Relaxed structures: P4132 Mo3Al2C(100) on Fm-3m MgO(100)

1 cell of Mo3Al2C(100) on 5 of MgO(100), with [001] along [01-3]; the film is strained by −3.4% and −3.4% in the plane and +4.2% along its normal. The learned potential PET-MAD placed the film on the substrate, for up to three pairs of terminations. DFT then relaxed up to 6 Å on each side of the interface, with the rest of the substrate held and the rest of the film rigid, and the same atoms of each slab alone.

The interface (14 Al, 7 C, 45 Mg, 21 Mo and 45 O atoms), relaxed in r2SCAN+rVV10:
132
Lattice="2.9591 5.9181 0 -5.9181 2.9591 0 0 0 44.8" pbc="T T F"
O -1.482 1.479 7.282
Mg -2.962 2.959 7.298
Mg -0.003 2.959 7.298
O -4.441 4.438 7.282
O -1.482 4.438 7.282
O 1.477 4.438 7.282
Mg -2.962 5.918 7.298
Mg -0.003 5.918 7.298
Mg 2.956 5.918 7.298
O -1.482 7.397 7.282
Mg -1.482 1.479 9.386
O -2.962 2.958 9.405
O -0.003 2.959 9.405
Mg -4.441 4.439 9.386
Mg -1.482 4.439 9.386
Mg 1.477 4.439 9.386
O -2.962 5.918 9.405
O -0.003 5.918 9.405
O 2.956 5.918 9.405
Mg -1.482 7.397 9.386
O -1.481 1.479 11.498
Mg -2.961 2.959 11.481
Mg -0.002 2.959 11.481
O -4.44 4.438 11.498
O -1.481 4.438 11.498
O 1.478 4.438 11.498
Mg -2.961 5.918 11.481
Mg -0.002 5.918 11.481
Mg 2.957 5.918 11.481
O -1.481 7.397 11.498
O 0 0 13.581
Mg -1.48 1.48 13.581
O -2.959 2.959 13.581
O 0 2.959 13.581
Mg -4.439 4.439 13.581
Mg -1.48 4.439 13.581
Mg 1.48 4.439 13.581
O -2.959 5.918 13.581
O 0 5.918 13.581
Mg -1.48 7.398 13.581
Mg 0 0 15.673
O -1.48 1.48 15.673
Mg -2.959 2.959 15.673
Mg 0 2.959 15.673
O -4.439 4.439 15.673
O -1.48 4.439 15.673
O 1.48 4.439 15.673
Mg -2.959 5.918 15.673
Mg 0 5.918 15.673
O -1.48 7.398 15.673
O 0 0 17.766
Mg -1.48 1.48 17.766
O -2.959 2.959 17.766
O 0 2.959 17.766
Mg -4.439 4.439 17.766
Mg -1.48 4.439 17.766
Mg 1.48 4.439 17.766
O -2.959 5.918 17.766
O 0 5.918 17.766
Mg -1.48 7.398 17.766
O -1.48 1.477 19.865
Mg -2.957 2.956 19.865
Mg -0.003 2.962 19.866
O -4.436 4.44 19.864
O -1.481 4.44 19.866
O 1.476 4.439 19.866
Mg -2.956 5.919 19.866
Mg -0.002 5.922 19.867
Mg 2.957 5.918 19.864
O -1.479 7.4 19.862
Mg -4.451 4.437 21.944
Mg -1.463 1.483 21.969
O -2.952 2.939 21.974
O -0.018 2.97 21.963
Mg -1.479 4.433 21.967
Mg 1.483 4.445 21.958
O -2.932 5.918 21.97
O -0.018 5.937 21.986
Mg -1.494 7.401 21.96
O -2.961 8.872 21.962
O -4.433 4.411 23.927
O 1.478 4.464 23.972
O -1.496 1.515 24.106
Mg 0.115 2.923 24.137
Mg -3.046 2.989 24.052
Mg 0.046 5.897 24.063
Mg -3.052 5.957 24.097
Mg -5.906 2.96 24.206
O -1.476 4.429 24.153
O -1.48 7.378 24.211
Al -1.653 4.51 26.052
Mo -1.608 1.741 26.269
C 0.323 2.319 26.455
Mo -1.306 7.123 26.503
Al 0.714 5.192 26.985
Mo -3.836 5.829 27.26
Mo -5.661 3.33 27.683
Al -3.041 3.347 27.814
C -2.436 7.266 28.259
Mo -0.4 3.002 28.431
Al 0.655 7.009 28.81
Mo -1.551 5.464 28.887
Mo 1.779 4.488 29.559
Al -4.141 4.715 29.67
C -0.282 4.253 30.128
Mo -1.572 8.011 30.151
Al -0.485 1.052 30.558
Mo -2.087 3.259 30.664
Mo -0.067 5.937 31.377
Al -2.76 5.89 31.465
C -3.317 2.028 31.921
Mo 0.507 3.3 31.913
Al 2.416 5.191 32.354
Mo -4.253 3.816 32.451
Mo -1.579 1.783 33.118
Al -1.624 4.493 33.249
C 0.441 2.068 33.675
Mo -1.263 7.155 33.712
Al 0.614 5.25 34.11
Mo -3.699 6.018 34.225
Mo 0.153 0.324 34.841
Al -3.024 3.403 35.02
Mo -0.348 2.953 35.425
C -2.562 7.159 35.521
Al 0.709 7.023 35.884
Mo -1.428 5.443 36.028
Mo 1.507 4.595 36.607
Mo -1.47 8.088 36.902
Al -3.989 4.882 36.96
C -0.315 4.143 37.288
Mo -1.97 3.156 37.567
Al -0.42 0.948 37.66

The strained slab of P4132 Mo3Al2C(100) alone (14 Al, 7 C and 21 Mo atoms), relaxed in r2SCAN+rVV10:
42
Lattice="2.9591 5.9181 0 -5.9181 2.9591 0 0 0 25.6" pbc="T T F"
Al -1.649 4.669 6.935
Mo -1.59 1.92 7.105
C 0.322 2.118 7.407
Al 0.841 5.246 7.742
Mo -1.113 7.171 7.815
Mo -3.872 5.785 8.106
Mo -5.628 3.349 8.645
Al -2.98 3.411 8.778
C -2.631 7.229 9.146
Mo -0.365 3.059 9.236
Al 0.749 7.014 9.666
Mo -1.528 5.467 9.782
Mo 1.763 4.508 10.504
Al -4.13 4.743 10.582
C -0.281 4.24 11.012
Mo -1.518 8.003 10.959
Al -0.46 1.052 11.45
Mo -2.062 3.254 11.556
Mo -0.06 5.949 12.248
Al -2.744 5.902 12.363
C -3.32 2.025 12.805
Mo 0.504 3.297 12.797
Al 2.413 5.189 13.238
Mo -4.256 3.813 13.335
Mo -1.582 1.78 14.002
Al -1.627 4.491 14.133
C 0.438 2.065 14.559
Mo -1.266 7.152 14.596
Al 0.611 5.247 14.994
Mo -3.702 6.016 15.108
Mo 0.151 0.321 15.725
Al -3.027 3.4 15.904
Mo -0.351 2.95 16.309
C -2.565 7.156 16.404
Al 0.706 7.02 16.768
Mo -1.431 5.44 16.912
Mo 1.504 4.592 17.491
Al -3.992 4.879 17.844
Mo -1.473 8.086 17.786
C -0.318 4.14 18.171
Al -0.423 0.945 18.544
Mo -1.973 3.153 18.451

The interface (14 Al, 7 C, 45 Mg, 21 Mo and 45 O atoms), relaxed in r2SCAN+rVV10:
132
Lattice="2.9591 5.9181 0 -5.9181 2.9591 0 0 0 44.8" pbc="T T F"
O -1.482 1.479 7.123
Mg -2.962 2.959 7.139
Mg -0.003 2.959 7.139
O -4.441 4.438 7.123
O -1.482 4.438 7.123
O 1.477 4.438 7.123
Mg -2.962 5.918 7.139
Mg -0.003 5.918 7.139
Mg 2.956 5.918 7.139
O -1.482 7.397 7.123
Mg -1.482 1.479 9.227
O -2.962 2.958 9.246
O -0.003 2.959 9.246
Mg -4.441 4.439 9.227
Mg -1.482 4.439 9.227
Mg 1.477 4.439 9.227
O -2.962 5.918 9.246
O -0.003 5.918 9.246
O 2.956 5.918 9.246
Mg -1.482 7.397 9.227
O -1.481 1.479 11.339
Mg -2.961 2.959 11.321
Mg -0.002 2.959 11.321
O -4.44 4.438 11.339
O -1.481 4.438 11.339
O 1.478 4.438 11.339
Mg -2.961 5.918 11.321
Mg -0.002 5.918 11.321
Mg 2.957 5.918 11.321
O -1.481 7.397 11.339
O 0 0 13.421
Mg -1.48 1.48 13.421
O -2.959 2.959 13.421
O 0 2.959 13.421
Mg -4.439 4.439 13.421
Mg -1.48 4.439 13.421
Mg 1.48 4.439 13.421
O -2.959 5.918 13.421
O 0 5.918 13.421
Mg -1.48 7.398 13.421
Mg 0 0 15.514
O -1.48 1.48 15.514
Mg -2.959 2.959 15.514
Mg 0 2.959 15.514
O -4.439 4.439 15.514
O -1.48 4.439 15.514
O 1.48 4.439 15.514
Mg -2.959 5.918 15.514
Mg 0 5.918 15.514
O -1.48 7.398 15.514
O 0 0 17.606
Mg -1.48 1.48 17.606
O -2.959 2.959 17.606
O 0 2.959 17.606
Mg -4.439 4.439 17.606
Mg -1.48 4.439 17.606
Mg 1.48 4.439 17.606
O -2.959 5.918 17.606
O 0 5.918 17.606
Mg -1.48 7.398 17.606
O -1.479 1.483 19.703
Mg -5.915 2.957 19.707
Mg -2.96 2.965 19.705
Mg 0.007 2.965 19.706
O -4.44 4.443 19.707
O -1.479 4.44 19.703
O 1.484 4.439 19.706
Mg -2.96 5.919 19.71
Mg 0 5.915 19.707
O -1.476 7.395 19.708
Mg -1.468 1.481 21.77
O -5.913 2.957 21.797
O -2.949 2.989 21.804
O 0.017 2.983 21.822
Mg -4.435 4.433 21.816
Mg -1.479 4.443 21.796
Mg 1.48 4.443 21.818
O -2.963 5.903 21.834
O -0.012 5.895 21.81
Mg -1.48 7.404 21.805
O -1.443 1.51 23.736
O -1.494 7.41 23.826
Mg -2.953 2.846 23.932
Mg -0.022 2.923 23.947
Mg -2.932 5.997 23.948
Mg 0.035 6.001 23.946
O -4.385 4.414 23.974
O 1.464 4.411 23.97
Mg 2.909 5.906 23.972
O -1.499 4.474 24.133
Mo -4.415 4.396 26.1
Al -1.589 4.351 26.079
C 0.492 6.228 26.077
Mo 1.164 4.327 26.392
Mo -0.931 1.383 26.924
Al -2.277 8.027 27.003
C 0.819 2.627 27.557
Mo -0.398 6.237 27.814
Al -2.981 3.006 27.909
Mo -3.023 5.726 28.083
Mo -0.413 3.713 28.806
Al 1.888 5.278 28.902
Mo -5.126 4.214 29.242
C -1.478 5.476 29.472
Al -1.888 1.62 29.757
Mo -1.661 7.536 29.966
Mo -2.666 4.176 30.568
Al 1.716 3.464 30.691
Mo -0.148 5.404 31.082
C -4.478 3.383 31.153
Al -0.554 2.718 31.598
Mo 2.458 5.938 31.711
Mo -3.168 2.045 32.368
Al -2.411 6.387 32.489
Mo -4.318 4.477 32.959
C 0.726 6.18 32.95
Al -1.671 4.13 33.347
Mo 1.045 4.183 33.468
Mo -0.984 1.531 34.124
Al -2.386 8.172 34.286
C 0.806 2.5 34.705
Mo -0.484 6.249 34.731
Al -3.035 2.944 35.133
Mo -3.073 5.701 35.188
Mo -0.475 3.777 35.877
Al 1.734 5.288 36.154
Mo -5.156 4.138 36.286
C -1.354 5.521 36.601
Mo -1.646 7.464 36.932
Al -1.794 1.773 37.101
Mo -2.789 4.276 37.434
Al 1.51 3.309 37.791

The strained slab of P4132 Mo3Al2C(100) alone (14 Al, 7 C and 21 Mo atoms), relaxed in r2SCAN+rVV10:
42
Lattice="2.9591 5.9181 0 -5.9181 2.9591 0 0 0 25.6" pbc="T T F"
C 0.64 6.277 6.866
Mo -4.215 4.397 7.086
Al -1.555 4.445 7.082
Mo 1.138 4.457 7.369
Mo -0.903 1.397 7.829
Al -2.238 8.045 7.92
C 0.797 2.627 8.395
Mo -0.329 6.297 8.717
Al -2.93 3.027 8.897
Mo -3.074 5.779 9.048
Mo -0.309 3.724 9.741
Al 1.935 5.319 9.824
Mo -5.076 4.239 10.149
C -1.403 5.493 10.318
Al -1.82 1.652 10.694
Mo -1.613 7.542 10.888
Mo -2.586 4.251 11.495
Al -4.141 6.474 11.616
C -4.402 3.422 12.048
Mo -0.084 5.448 11.985
Al -0.489 2.77 12.51
Mo 2.523 5.99 12.623
Mo -3.103 2.097 13.281
Al -2.346 6.44 13.402
Mo -4.253 4.529 13.871
C 0.791 6.232 13.862
Al -1.606 4.182 14.259
Mo 1.11 4.235 14.38
Mo -0.919 1.584 15.036
Al -2.321 8.225 15.198
C 0.871 2.552 15.617
Mo -0.419 6.301 15.643
Al -2.97 2.997 16.045
Mo -3.008 5.754 16.101
Mo -0.41 3.83 16.789
Al 1.799 5.341 17.067
Mo -5.091 4.19 17.199
C -1.289 5.573 17.513
Mo -1.581 7.516 17.845
Al -1.729 1.826 18.014
Mo -2.724 4.329 18.346
Al 1.575 3.361 18.703

The interface (14 Al, 7 C, 45 Mg, 21 Mo and 45 O atoms), relaxed in r2SCAN+rVV10:
132
Lattice="2.9591 5.9181 0 -5.9181 2.9591 0 0 0 44.8" pbc="T T F"
O -1.482 1.479 7.184
Mg -2.962 2.959 7.2
Mg -0.003 2.959 7.2
O -4.441 4.438 7.184
O -1.482 4.438 7.184
O 1.477 4.438 7.184
Mg -2.962 5.918 7.2
Mg -0.003 5.918 7.2
Mg 2.956 5.918 7.2
O -1.482 7.397 7.184
Mg -1.482 1.479 9.288
O -2.962 2.958 9.307
O -0.003 2.959 9.307
Mg -4.441 4.439 9.288
Mg -1.482 4.439 9.288
Mg 1.477 4.439 9.288
O -2.962 5.918 9.307
O -0.003 5.918 9.307
O 2.956 5.918 9.307
Mg -1.482 7.397 9.288
O -1.481 1.479 11.4
Mg -2.961 2.959 11.383
Mg -0.002 2.959 11.383
O -4.44 4.438 11.4
O -1.481 4.438 11.4
O 1.478 4.438 11.4
Mg -2.961 5.918 11.383
Mg -0.002 5.918 11.383
Mg 2.957 5.918 11.383
O -1.481 7.397 11.4
O 0 0 13.483
Mg -1.48 1.48 13.483
O -2.959 2.959 13.483
O 0 2.959 13.483
Mg -4.439 4.439 13.483
Mg -1.48 4.439 13.483
Mg 1.48 4.439 13.483
O -2.959 5.918 13.483
O 0 5.918 13.483
Mg -1.48 7.398 13.483
Mg 0 0 15.575
O -1.48 1.48 15.575
Mg -2.959 2.959 15.575
Mg 0 2.959 15.575
O -4.439 4.439 15.575
O -1.48 4.439 15.575
O 1.48 4.439 15.575
Mg -2.959 5.918 15.575
Mg 0 5.918 15.575
O -1.48 7.398 15.575
O 0 0 17.667
Mg -1.48 1.48 17.667
O -2.959 2.959 17.667
O 0 2.959 17.667
Mg -4.439 4.439 17.667
Mg -1.48 4.439 17.667
Mg 1.48 4.439 17.667
O -2.959 5.918 17.667
O 0 5.918 17.667
Mg -1.48 7.398 17.667
O -1.478 1.476 19.766
Mg -2.958 2.956 19.767
Mg -0.002 2.958 19.768
O -4.438 4.437 19.767
O -1.479 4.441 19.768
O 1.475 4.439 19.768
Mg -2.958 5.923 19.768
Mg 0 5.918 19.77
Mg 2.957 5.915 19.768
O -1.478 7.397 19.766
Mg -1.486 1.473 21.865
O -2.955 2.94 21.857
O -0.002 2.96 21.867
Mg -4.429 4.449 21.852
Mg -1.477 4.436 21.863
Mg 1.471 4.435 21.871
O -2.955 5.941 21.865
O 0.01 5.918 21.904
O 2.94 5.909 21.871
Mg -1.477 7.396 21.869
Mg -5.843 2.995 23.936
O -1.481 4.421 23.899
O -4.429 4.462 23.867
O -1.462 1.453 24.007
Mg -0.001 2.94 23.994
Mg -2.973 2.995 23.979
Mg -2.932 5.856 24.003
O -1.5 7.438 23.992
O 1.477 4.382 24.087
Mg -0.114 5.936 24.086
Al 1.53 4.573 25.965
Mo -1.331 1.3 26.185
Al -1.96 3.889 26.6
Mo -1.562 8.126 26.594
C -5.365 3.997 27.033
Mo -0.302 5.899 27.404
Al -3.009 6.091 27.568
Mo 0.186 2.948 27.778
Al -2.322 2.149 28.54
Mo 2.326 5.886 28.522
Mo -4.181 3.986 28.859
C 0.539 4.771 28.885
Al -1.619 7.238 29.4
Mo -1.526 4.499 29.516
Mo 1.692 3.595 30.203
Al -0.497 2.014 30.328
C -3.321 4.736 30.703
Mo 0.52 6.061 30.658
Al -2.71 8.634 31.201
Mo -2.966 2.76 31.297
Mo -2.022 5.966 31.994
Al -0.441 3.779 32.11
Mo -4.463 4.842 32.542
C -0.244 6.887 32.539
Al 1.803 4.537 32.959
Mo -1.224 1.332 33.068
Mo -4.43 2.23 33.722
Al -2.224 3.85 33.875
C 0.482 1.075 34.241
Mo -0.339 5.747 34.375
Al -2.947 6.135 34.749
Mo 0.225 3.097 34.864
Mo 2.252 5.766 35.487
Al -2.279 2.077 35.674
Mo -4.142 3.987 35.887
C 0.461 4.735 36.094
Al -1.672 7.375 36.636
Mo -1.626 4.587 36.74
Mo 1.727 3.462 37.219
Al -0.365 1.789 37.468
Mo 0.454 6.096 37.494
C -3.361 4.716 37.699

The strained slab of P4132 Mo3Al2C(100) alone (14 Al, 7 C and 21 Mo atoms), relaxed in r2SCAN+rVV10:
42
Lattice="2.9591 5.9181 0 -5.9181 2.9591 0 0 0 25.6" pbc="T T F"
Al 1.373 4.524 6.839
Mo -1.336 1.157 7.226
Al -2.002 3.82 7.546
Mo -4.397 2.298 7.755
C -5.327 4.079 7.937
Mo -0.359 5.876 8.393
Al -3.022 6.121 8.478
Mo 0.21 2.959 8.821
Mo 2.277 5.944 9.423
Al -2.314 2.155 9.551
Mo -4.149 4.016 9.806
C 0.533 4.801 9.885
Al -1.65 7.255 10.381
Mo -1.537 4.506 10.542
Mo 1.656 3.62 11.201
Al -0.509 2.025 11.325
C -3.337 4.763 11.697
Mo 0.501 6.092 11.651
Al -2.738 8.649 12.182
Mo -2.993 2.777 12.287
Mo -2.049 5.984 12.989
Al -0.467 3.797 13.105
Mo -4.489 4.861 13.537
C -0.27 6.905 13.534
Al 1.777 4.556 13.954
Mo -1.251 1.35 14.063
Mo -4.457 2.249 14.717
Al -2.25 3.868 14.87
C 0.456 1.093 15.236
Mo -0.365 5.766 15.37
Al -2.974 6.153 15.744
Mo 0.199 3.115 15.859
Mo 2.226 5.785 16.482
Al -2.305 2.096 16.669
Mo -4.168 4.005 16.882
C 0.435 4.754 17.089
Al -1.698 7.393 17.631
Mo -1.653 4.605 17.735
Mo 1.701 3.481 18.214
Al -0.391 1.808 18.463
Mo 0.428 6.115 18.489
C -3.387 4.735 18.694
